Relaxed structures: P63/mmc Co(10-11) on Pnma CaSnO3(001)

4 cells of Co(10-11) on 1 of CaSnO3(001), with [01-1-1] along [100]; the film is strained by +4.0% and −3.7% in the plane and −0.1% along its normal. The learned potential PET-MAD placed the film on the substrate, for up to three pairs of terminations. DFT then relaxed up to 6 Å on each side of the interface, with the rest of the substrate held and the rest of the film rigid, and the same atoms of each slab alone.

The interface (Ca14Co56O42Sn14), relaxed in r2SCAN+rVV10:
126
Lattice="5.6828 0 0 0 7.8854 0 0 0 44.8" pbc="T T F"
O 1.856 0.077 6.719
O 1.857 3.865 6.72
O 5.346 5.914 6.934
Ca 2.968 5.916 7.199
Ca 2.935 1.973 7.469
O 5.314 1.972 7.73
Sn 0.146 4.022 7.663
Sn 0.145 7.806 7.661
O 3.999 4.301 8.647
O 4.001 7.527 8.647
O 1.009 4.285 9.459
O 1.01 7.541 9.457
O 2.567 1.97 9.74
Sn 2.828 3.944 10.333
Ca 5.336 5.914 10.346
Sn 2.829 7.883 10.333
Ca 0.265 1.972 10.428
O 3.052 5.915 10.907
O 4.504 0.44 11.459
O 4.503 3.503 11.46
O 1.7 0.425 12.027
O 1.7 3.517 12.027
O 0.218 5.914 12.544
Ca 3.147 1.971 13.036
Sn 0 0 13.114
Sn 0 3.943 13.114
Ca 2.535 5.914 13.191
O 5.465 1.971 13.683
O 3.982 4.368 14.2
O 3.982 7.46 14.2
O 1.141 4.368 14.782
O 1.141 7.46 14.782
O 2.624 1.971 15.299
Ca 5.377 5.914 15.791
Sn 2.841 0 15.869
Ca 0.306 1.971 15.946
Sn 2.841 3.943 15.869
O 3.059 5.914 16.438
O 4.542 0.425 16.955
O 4.542 3.517 16.955
O 1.7 0.425 17.537
O 1.7 3.517 17.537
O 0.218 5.914 18.054
Ca 3.147 1.971 18.546
Sn 0 0 18.624
Sn 0 3.943 18.624
Ca 2.535 5.914 18.701
O 5.465 1.971 19.193
O 3.982 4.368 19.71
O 3.982 7.46 19.71
O 1.129 4.39 20.269
O 1.151 7.454 20.26
O 2.615 1.982 20.804
Ca 5.354 5.949 21.227
Sn 2.806 3.947 21.349
Sn 2.819 0.01 21.363
Ca 0.259 1.975 21.497
O 3.053 5.914 21.885
O 4.507 0.42 22.464
O 4.425 3.53 22.587
O 1.609 0.45 22.987
O 1.582 3.501 22.96
O 0.245 5.938 23.404
Ca 3.099 1.97 23.892
Ca 2.547 5.887 24.057
Sn 5.68 3.982 24.189
Sn 5.638 7.813 24.188
O 5.38 1.923 24.735
O 3.565 7.69 25.015
O 2.874 3.916 25.437
Co 2.851 0.757 26.562
Co 1.64 2.957 26.615
Co 0.063 4.894 26.599
Co 4.479 6.862 26.573
Co 5.611 1.287 26.716
Co 4.058 3.111 26.804
Co 2.654 5.188 26.905
Co 1.109 7.056 26.9
Co 1.507 1.226 28.472
Co 0.084 3.175 28.49
Co 4.364 5.167 28.508
Co 2.93 7.125 28.502
Co 3.938 1.488 28.611
Co 2.508 3.476 28.732
Co 1.087 5.432 28.742
Co 5.338 7.448 28.738
Co 5.668 1.51 30.351
Co 4.274 3.483 30.367
Co 2.844 5.448 30.368
Co 1.434 7.439 30.364
Co 2.418 1.856 30.616
Co 0.983 3.819 30.64
Co 3.818 7.769 30.64
Co 5.255 5.807 30.657
Co 4.201 1.819 32.242
Co 2.781 3.791 32.242
Co 1.36 5.762 32.242
Co 5.622 7.733 32.242
Co 2.294 0.231 32.555
Co 0.874 2.203 32.555
Co 5.136 4.174 32.555
Co 3.715 6.145 32.555
Co 4.124 0.178 34.123
Co 2.704 2.149 34.123
Co 1.283 4.121 34.123
Co 5.545 6.092 34.123
Co 0.797 0.562 34.437
Co 5.059 2.533 34.437
Co 3.638 4.504 34.437
Co 2.217 6.476 34.437
Co 2.627 0.508 36.005
Co 1.206 2.48 36.005
Co 5.468 4.451 36.005
Co 4.048 6.422 36.005
Co 4.982 0.892 36.318
Co 3.561 2.863 36.318
Co 2.141 4.835 36.318
Co 0.72 6.806 36.318
Co 1.129 0.839 37.886
Co 5.392 2.81 37.886
Co 3.971 4.781 37.886
Co 2.55 6.753 37.886
Co 3.485 1.222 38.2
Co 2.064 3.194 38.2
Co 0.643 5.165 38.2
Co 4.905 7.136 38.2

The strained slab of P63/mmc Co(10-11) alone (Co56), relaxed in r2SCAN+rVV10:
56
Lattice="5.6828 0 0 0 7.8854 0 0 0 25.6" pbc="T T F"
Co 2.882 1.067 7.018
Co 1.461 3.038 7.018
Co 0.041 5.009 7.018
Co 4.303 6.981 7.018
Co 5.549 1.223 7.23
Co 4.128 3.194 7.23
Co 2.707 5.165 7.23
Co 1.287 7.137 7.23
Co 1.52 1.175 8.912
Co 0.1 3.147 8.912
Co 4.362 5.118 8.912
Co 2.941 7.089 8.912
Co 3.951 1.56 9.104
Co 2.531 3.531 9.104
Co 1.11 5.503 9.104
Co 5.372 7.474 9.104
Co 0.004 1.484 10.763
Co 4.266 3.455 10.763
Co 2.845 5.426 10.763
Co 1.424 7.398 10.763
Co 2.408 1.912 11.049
Co 0.988 3.884 11.049
Co 5.25 5.855 11.049
Co 3.829 7.826 11.049
Co 4.2 1.854 12.643
Co 2.779 3.825 12.643
Co 1.359 5.797 12.643
Co 5.621 7.768 12.643
Co 2.293 0.266 12.957
Co 0.872 2.238 12.957
Co 5.134 4.209 12.957
Co 3.714 6.18 12.957
Co 4.123 0.213 14.525
Co 2.702 2.184 14.525
Co 1.282 4.156 14.525
Co 5.544 6.127 14.525
Co 0.795 0.597 14.838
Co 5.057 2.568 14.838
Co 3.637 4.539 14.838
Co 2.216 6.511 14.838
Co 2.626 0.543 16.406
Co 1.205 2.515 16.406
Co 5.467 4.486 16.406
Co 4.046 6.457 16.406
Co 4.981 0.927 16.72
Co 3.56 2.898 16.72
Co 2.139 4.87 16.72
Co 0.719 6.841 16.72
Co 1.128 0.874 18.288
Co 5.39 2.845 18.288
Co 3.97 4.816 18.288
Co 2.549 6.788 18.288
Co 3.483 1.257 18.601
Co 2.062 3.229 18.601
Co 0.642 5.2 18.601
Co 4.904 7.171 18.601
